Relaxed surfaces of Sr2MnSi2O7 (P-421m)

Miller indices refer to the conventional cell with roughly a = 8.1 Å, c = 5.2 Å. A slab's termination, or an adsorbate's site, needn't be the most stable one. Unless it was free, the lattice is the bulk crystal's, which may come from another functional.

A (211) slab (8 Mn, 56 O, 16 Si and 16 Sr atoms), relaxed in r2SCAN+rVV10+U with the first 41 atoms held:
96
Lattice="9.6015 0 0 4.12 11.8781 0 0 0 26.8307" pbc="T T F"
O 3.846 3.099 11.218
O 8.006 7.388 11.23
Sr 6.612 3.442 11.25
O 10.214 8.648 11.539
Si 7.632 0.262 11.642
Mn 0.69 1.976 11.723
Sr 10.077 5.917 11.698
Sr 5.059 9.873 11.711
O 3.008 5.664 11.791
Si 6.779 6.527 11.947
O 7.824 9.928 12.051
Sr 4.334 0.55 12.234
O 8.374 1.588 12.229
Si 3.011 4.08 12.169
O 1.802 0.475 12.492
O 1.456 3.694 12.461
O 7.589 5.315 12.673
O 5.903 7.489 12.88
O 10.942 11.496 12.899
Mn 10.981 9.498 13.205
O 3.297 9.019 13.626
O 5.767 2.433 13.707
O 3.664 4.086 13.698
Si 1.798 0.202 14.098
O 10.707 6.266 14.181
Sr 3.871 6.608 14.213
O 5.266 10.555 14.193
O 7.473 11.815 14.502
Si 4.891 3.428 14.605
Sr 7.799 1.161 14.674
Mn 7.55 5.142 14.686
Sr 7.336 9.083 14.661
O 9.868 8.83 14.754
Si 4.038 9.693 14.91
O 0.964 1.216 15.014
Si 9.872 7.246 15.132
Sr 1.594 3.717 15.197
O 5.633 4.754 15.192
O 8.317 6.86 15.424
O 8.663 3.641 15.455
O 4.848 8.481 15.636
O 10.574 4.03 7.63
O 3.62 9.82 7.735
O 6.216 8.681 7.988
O 10.215 6.904 8.1
Si 10.835 5.485 8.446
O 10.702 11.634 8.42
Sr 8.98 0.28 8.552
Si 4.856 9.31 8.621
O 8.262 2.737 8.734
Sr 7.741 7.019 8.658
O 5.58 2.396 8.783
Mn 7.37 10.573 8.847
Sr 3.326 2.859 8.857
Si 9.687 3.342 8.909
O 2.759 5.415 8.929
Sr 11.231 9.249 9.032
Si 5.699 0.855 9.185
O 5.451 10.675 9.394
O 4.138 0.37 9.467
O 8.673 9.175 9.534
O 9.699 4.87 9.641
O 1.05 2.269 9.662
O 4.217 8.36 9.832
Mn 4.064 6.392 10.178
O 6.037 5.859 10.642
O 6.381 0.924 10.753
O 12.633 11.126 10.793
Si 8.673 8.925 11.141
O 4.007 2.829 15.826
O 12.778 10.683 15.826
Mn 4.095 0.862 16.247
O 6.015 0.253 16.405
O 10.459 7.249 16.678
Si 8.712 3.257 17.031
O 7.88 1.867 17.106
Sr 10.811 9.839 17.115
O 2.575 5.302 17.291
O 8.084 9.41 17.434
O 10.246 2.816 17.481
O 2.783 0.021 17.603
Sr 0.177 0.211 17.623
Sr 5.011 4.304 17.722
Mn 4.793 7.975 17.734
Si 6.596 0.977 17.787
Si 11.528 6.701 17.837
Si 6.911 10.356 17.886
O 8.337 4.44 18.034
Sr 8.119 6.844 18.023
O 5.876 6.445 18.101
O 2.811 8.005 18.084
O 5.545 1.999 18.374
O 5.522 9.845 18.407
O 11.544 11.706 18.552
Mn 10.489 4.386 18.661
O 10.529 6.281 19.066

A (110) slab (4 Mn, 28 O, 8 Si and 8 Sr atoms), relaxed in r2SCAN+rVV10+U with the first 20 atoms held:
48
Lattice="5.1299 0 0 0 11.4781 0 0 0 27.2101" pbc="T T F"
O 1.285 1.263 11.866
Si 4.814 1.297 11.866
O 4.276 2.87 11.866
Si 4.814 4.442 11.866
O 1.285 4.476 11.866
Sr 2.597 6.704 11.866
O 0.854 8.609 11.866
Sr 2.597 10.513 11.866
O 4.053 0.673 13.164
O 4.053 5.066 13.164
Si 0.316 8.609 13.439
O 3.845 8.609 13.473
Sr 2.532 2.87 13.771
O 1.077 7.311 14.062
O 1.077 9.906 14.062
Mn 0 0 14.736
Mn 0 5.739 14.736
O 1.077 1.572 15.409
O 1.077 4.167 15.409
Sr 2.532 8.609 15.7
O 3.682 2.871 7.883
Si 0.088 2.87 8.022
O 0.927 1.561 8.301
O 0.928 4.178 8.303
Mn 0.008 5.778 9.044
Mn 0.008 11.44 9.043
O 0.935 7.28 9.708
O 0.936 9.939 9.71
Sr 2.473 2.87 10.029
Si 0.228 8.609 10.319
O 4.046 0.726 10.539
O 4.046 5.014 10.54
O 3.773 8.61 10.46
O 3.9 2.869 16.141
Si 0.395 2.869 16.2
O 4.064 6.379 16.321
O 4.064 10.839 16.322
Sr 2.545 0.932 17.445
Sr 2.545 4.807 17.445
O 4.265 8.609 17.497
O 1.249 7.025 17.645
O 1.249 10.192 17.646
O 1.022 2.87 17.702
Si 4.765 7.02 17.653
Si 4.765 10.197 17.653
O 3.961 6.529 18.954
O 3.961 10.687 18.955
Sr 2.476 8.608 19.18

A (221) slab (10 Mn, 70 O, 20 Si and 20 Sr atoms), relaxed in r2SCAN+rVV10+U with the first 46 atoms held:
120
Lattice="11.4781 0 0 5.739 11.7558 0 0 0 28.7907" pbc="T T F"
Si 4.442 7.278 12.138
Si 12.775 7.278 12.138
O 7.311 2.944 12.23
O 9.906 2.944 12.23
Mn 5.739 1.675 12.292
Mn 11.478 1.675 12.292
Sr 2.87 4.356 12.686
O 8.609 8.298 12.709
O 8.609 11.693 12.767
O 5.066 5.98 12.899
O 12.151 5.98 12.899
O 4.476 8.675 12.919
O 12.741 8.675 12.919
O 8.609 5.647 13.067
O 12.151 11.724 13.138
O 16.544 11.724 13.138
O 1.572 2.286 13.405
O 4.167 2.286 13.405
Si 2.87 1.318 13.578
Sr 6.704 9.82 13.56
Sr 10.513 9.82 13.56
Si 8.609 7.061 13.819
Sr 8.609 3.415 14.37
O 14.348 11.285 14.38
Si 7.036 -0.001 14.642
Si 10.181 -0.001 14.642
O 7.311 7.421 14.734
O 9.906 7.421 14.734
Mn 5.739 6.152 14.796
Mn 11.478 6.152 14.796
O 2.87 1.019 15.213
Sr 14.348 8.833 15.191
O 2.87 4.415 15.271
O 7.002 1.396 15.424
O 10.215 1.396 15.424
O 12.151 10.457 15.403
O 16.544 10.457 15.403
O 6.412 4.445 15.642
O 10.805 4.445 15.642
O 8.609 10.124 15.571
O 4.167 6.763 15.91
O 13.05 6.763 15.91
Sr 4.774 2.541 16.064
Sr 12.443 2.541 16.064
Si 2.87 5.795 16.082
Si 8.609 11.538 16.323
O 14.213 11.349 7.784
O 11.739 2.765 8.321
O 5.401 3.019 8.389
O 13.686 8.585 8.561
Sr 10.364 0.924 8.816
Sr 6.838 1.194 8.847
Si 14.081 10.134 8.835
O 2.841 2.413 9.15
Sr 14.194 6.138 9.461
Si 12.737 2.785 9.557
Si 4.378 2.901 9.596
O 15.507 10.243 9.732
Mn 11.722 8.958 9.777
O 12.849 10.616 9.881
O 8.58 3.835 10.11
Mn 5.56 9.123 10.115
O 0.849 1.398 10.442
O 4.872 1.528 10.448
O 12.752 4.164 10.427
O 8.551 7.035 10.373
Sr 8.665 11.749 10.381
O 4.274 4.246 10.506
O 8.653 1.214 10.603
O 12.125 7.206 10.645
O 5.049 7.277 10.616
O 9.931 9.425 10.7
O 7.352 9.514 10.793
Sr 6.723 5.241 10.969
Sr 10.432 5.249 11.036
Si 8.629 8.476 11.017
Si 8.614 2.706 11.253
O 14.346 6.825 11.856
Sr 14.274 10.778 11.907
Sr 8.628 7.919 16.828
O 8.608 3.935 16.854
Si 7.038 4.361 17.143
Si 10.172 4.399 17.143
O 1.569 0.192 17.194
O 4.169 0.192 17.194
Mn 5.854 10.585 17.37
Mn 11.376 10.603 17.373
Sr 8.614 1.464 17.656
O 2.868 5.488 17.715
O 6.418 3.046 17.894
O 10.808 3.101 17.909
O 6.431 8.727 17.906
O 10.808 8.748 17.912
O 6.95 5.614 18.141
O 10.204 5.703 18.069
O 2.86 2.829 18.189
O 13.073 11.112 18.344
O 15.633 11.101 18.333
O 14.344 8.65 18.38
Si 14.35 10.217 18.478
Sr 4.878 6.977 18.608
Sr 12.327 6.963 18.601
Si 2.871 4.279 18.877
O 8.619 8.581 19.215
Sr 2.876 0.417 19.363
Si 7.012 9.005 19.452
Si 10.224 9.017 19.457
Mn 11.345 3.758 19.729
Mn 5.936 3.879 19.678
O 4.193 4.682 19.721
O 13.024 4.68 19.724
O 6.912 10.552 19.777
O 10.314 10.562 19.791
O 8.661 1.923 20.069
O 6.473 7.782 20.344
O 10.765 7.792 20.348
Sr 8.63 6.419 20.362
Si 8.636 3.275 20.808
O 7.338 4.138 21.067
O 9.929 4.149 21.07

A (110) slab (8 Mn, 56 O, 16 Si and 16 Sr atoms), relaxed in r2SCAN+rVV10+U with the first 32 atoms held:
96
Lattice="10.2597 0 0 0 11.4781 0 0 0 26.8781" pbc="T T F"
O 4.053 0.673 11.867
O 9.183 0.673 11.867
O 4.053 5.066 11.867
O 9.183 5.066 11.867
Si 0.316 8.609 12.142
Si 5.446 8.609 12.142
O 3.845 8.609 12.176
O 8.975 8.609 12.176
Sr 2.532 2.87 12.474
Sr 7.662 2.87 12.474
O 1.077 7.311 12.766
O 6.207 7.311 12.766
O 1.077 9.906 12.766
O 6.207 9.906 12.766
Mn 0 0 13.439
Mn 5.13 0 13.439
Mn 0 5.739 13.439
Mn 5.13 5.739 13.439
O 1.077 1.572 14.112
O 6.207 1.572 14.112
O 1.077 4.167 14.112
O 6.207 4.167 14.112
Sr 2.532 8.609 14.404
Sr 7.662 8.609 14.404
Si 0.316 2.87 14.736
O 3.845 2.87 14.702
Si 5.446 2.87 14.736
O 8.975 2.87 14.702
O 4.053 6.412 15.011
O 9.183 6.412 15.011
O 4.053 10.805 15.011
O 9.183 10.805 15.011
Mn 3.862 7.149 8.235
Mn 8.992 10.067 8.234
O 5.917 7.344 8.333
O 0.787 9.873 8.333
O 1.84 7.308 8.551
O 6.97 9.909 8.551
O 9.34 8.024 8.81
O 4.21 9.193 8.81
Si 0.657 8.363 8.922
Si 5.786 8.854 8.922
Sr 2.4 2.833 8.958
Sr 7.529 2.906 8.958
O 9.064 0.572 9.238
O 3.993 0.907 9.201
O 9.124 4.832 9.201
O 3.935 5.167 9.238
Sr 7.771 6.693 10.236
Sr 2.641 10.524 10.236
O 1.223 1.248 10.433
O 6.354 4.491 10.433
Si 9.881 1.209 10.495
Si 4.744 1.362 10.543
Si 9.874 4.377 10.543
Si 4.751 4.529 10.495
O 6.359 1.407 10.611
O 9.335 2.783 10.593
O 4.205 2.956 10.593
O 1.23 4.331 10.611
O 0.934 8.562 10.585
O 6.064 8.655 10.585
Sr 2.426 6.562 10.907
Sr 7.556 10.655 10.907
Sr 2.426 0.823 15.971
Sr 7.556 4.916 15.971
O 0.934 2.823 16.293
O 6.064 2.916 16.293
Si 4.744 7.101 16.335
O 6.36 7.147 16.267
O 9.335 8.522 16.286
O 4.205 8.695 16.286
O 1.23 10.071 16.267
Si 9.874 10.116 16.335
Si 9.881 6.949 16.383
O 1.224 6.987 16.445
O 6.353 10.23 16.445
Si 4.751 10.269 16.383
Sr 7.771 0.954 16.642
Sr 2.641 4.785 16.642
O 9.065 6.311 17.64
O 3.935 10.906 17.64
O 3.994 6.646 17.677
O 9.123 10.571 17.677
Sr 2.4 8.572 17.92
Sr 7.53 8.645 17.92
Si 0.656 2.624 17.956
Si 5.786 3.115 17.956
O 9.34 2.285 18.068
O 4.211 3.454 18.068
O 1.84 1.569 18.327
O 6.97 4.17 18.327
O 5.917 1.605 18.545
O 0.787 4.134 18.545
Mn 3.862 1.411 18.644
Mn 8.992 4.329 18.643
